Relaxed surfaces of HgCd3Li8Cl16 (Pm)

Miller indices refer to the conventional cell with roughly a = 6.4 Å, b = 3.8 Å, c = 24.1 Å, beta = 96.5°. A slab's termination, or an adsorbate's site, needn't be the most stable one. Unless it was free, the lattice is the bulk crystal's, which may come from another functional.

A (001) slab (3 Cd, 16 Cl, 1 Hg and 8 Li atoms), relaxed in r2SCAN+rVV10 with the first 16 atoms held:
28
Lattice="3.7686 0 0 0 6.3543 0 0 0 35.3409" pbc="T T F"
Hg 1.884 5.501 11.927
Cl 1.884 3.037 13.303
Cl 0 6.26 13.553
Cd 0 2.291 14.872
Cl 1.884 1.131 16.416
Cl 0 4.208 16.565
Li 1.884 3.241 17.888
Li 0 6.298 17.945
Cl 0 2.073 19.362
Cl 1.884 5.294 19.362
Li 1.884 1.033 20.798
Li 0 4.197 20.808
Cl 1.884 3.129 22.246
Cl 0 6.315 22.245
Li 0 2.075 23.673
Li 1.884 5.209 23.705
Cl 0 0.26 7.151
Cl 1.884 3.534 7.399
Li 1.884 5.753 8.153
Cd 0 2.307 8.595
Cl 1.884 1.209 10.168
Cl 0 4.449 10.379
Cl 1.884 0.976 25.126
Cl 0 4.207 25.103
Cd 0 6.197 26.913
Li 1.884 2.979 27.019
Cl 0 2.041 28.051
Cl 1.884 5.062 28.167

A (001) slab (6 Cd, 32 Cl, 2 Hg and 16 Li atoms), relaxed in r2SCAN+rVV10 with the first 30 atoms held:
56
Lattice="3.7686 0 0 0 6.3543 0 0 0 59.2143" pbc="T T F"
Li 1.884 3.241 17.888
Li 0 6.298 17.945
Cl 0 2.073 19.362
Cl 1.884 5.294 19.362
Li 1.884 1.033 20.798
Li 0 4.197 20.808
Cl 1.884 3.129 22.246
Cl 0 6.315 22.245
Li 0 2.075 23.673
Li 1.884 5.209 23.705
Cl 1.884 0.979 25.127
Cl 0 4.204 25.103
Cd 0 6.199 26.907
Li 1.884 2.975 27.019
Cl 0 2.038 28.059
Cl 1.884 5.064 28.151
Cl 0 4.06 31.063
Cl 1.884 0.991 31.264
Li 1.884 3.196 32.055
Cd 0 6.129 32.471
Cl 1.884 5.034 34.051
Cl 0 1.914 34.253
Hg 1.884 2.968 35.8
Cl 1.884 0.504 37.176
Cl 0 3.727 37.426
Cd 0 6.112 38.746
Cl 1.884 4.952 40.289
Cl 0 1.674 40.439
Li 1.884 0.708 41.762
Li 0 3.764 41.819
Cl 0 0.26 7.151
Cl 1.884 3.534 7.399
Li 1.884 5.753 8.153
Cd 0 2.307 8.595
Cl 1.884 1.209 10.168
Cl 0 4.449 10.379
Hg 1.884 5.501 11.927
Cl 1.884 3.037 13.303
Cl 0 6.26 13.553
Cd 0 2.291 14.872
Cl 1.884 1.131 16.416
Cl 0 4.208 16.565
Cl 1.884 2.761 43.235
Cl 0 5.894 43.236
Li 0 1.663 44.681
Li 1.884 4.854 44.672
Cl 1.884 0.595 46.12
Cl 0 3.782 46.118
Li 0 5.896 47.547
Li 1.884 2.676 47.578
Cl 0 1.674 48.976
Cl 1.884 4.797 48.999
Cd 0 3.664 50.786
Li 1.884 0.445 50.892
Cl 0 5.862 51.924
Cl 1.884 2.529 52.041
